Relaxed point defects in Ba4PdTaO8 (Cmmm)

Each is one defect in a periodic cell, named by the atoms that it adds and removes. Nearby atoms may have rearranged, and its site needn't be the most stable one. Unless it was free, the lattice is the bulk crystal's, which may come from another functional.

One interstitial He atom (Ba16HeO32Pd4Ta4), relaxed in r2SCAN with the lattice free:
57
Lattice="11.7229 -0.011 0 -8.7984 6.6076 5.855 8.7984 -6.6076 5.855" pbc="T T T"
O 1.515 -0.053 1.454
O 4.33 -0.049 1.458
O 7.397 -0.124 1.577
O 10.176 -0.06 1.573
O 2.919 1.972 2.849
O 2.934 -2.066 2.861
Ba 11.716 -1.951 2.908
Ta 2.916 -0.043 2.865
Ba 5.861 1.836 2.883
Ba -0.011 1.85 2.923
O 8.855 -2.078 3.032
Ba 5.805 -1.926 2.983
Ta 8.787 -0.082 2.951
O 8.758 1.95 2.954
O 1.53 -0.06 4.243
O 4.303 -0.038 4.252
O 7.369 -0.069 4.364
O 10.193 -0.019 4.372
Ba 11.732 -4.738 5.812
O 8.81 -4.592 5.845
O 14.675 -4.604 5.848
O 5.841 -2.114 5.845
O 11.7 -2.112 5.848
Ba 2.92 -1.967 5.812
Pd 5.853 -0.052 5.84
Pd 11.726 -0.04 5.833
Ba 2.921 1.874 5.806
Ba 8.728 1.853 5.817
O 0.066 2.02 5.786
O 5.865 2.007 5.829
O -3.011 4.49 5.786
O 2.913 4.492 5.829
Ba -5.866 4.636 5.806
Ba 0.05 4.646 5.817
Pd -2.948 6.538 5.833
Pd 2.925 6.551 5.84
Ba 17.568 -4.748 5.878
Ba 8.807 -1.969 5.878
O 1.523 -0.049 7.313
O 4.339 -0.045 7.309
O 7.401 -0.049 7.428
O 10.18 0.015 7.432
He -1.472 3.255 7.362
O 2.935 -2.07 8.704
Ba 11.715 -1.944 8.738
Ta 2.937 -0.055 8.72
O 2.919 1.968 8.716
O 8.819 -2.059 8.809
Ba 5.865 -1.948 8.778
Ta 8.789 -0.027 8.806
Ba 0.048 1.828 8.838
Ba 5.86 1.842 8.763
O 8.722 1.969 8.887
O 1.55 -0.06 10.107
O 4.323 -0.038 10.098
O 7.383 -0.09 10.227
O 10.207 -0.04 10.219
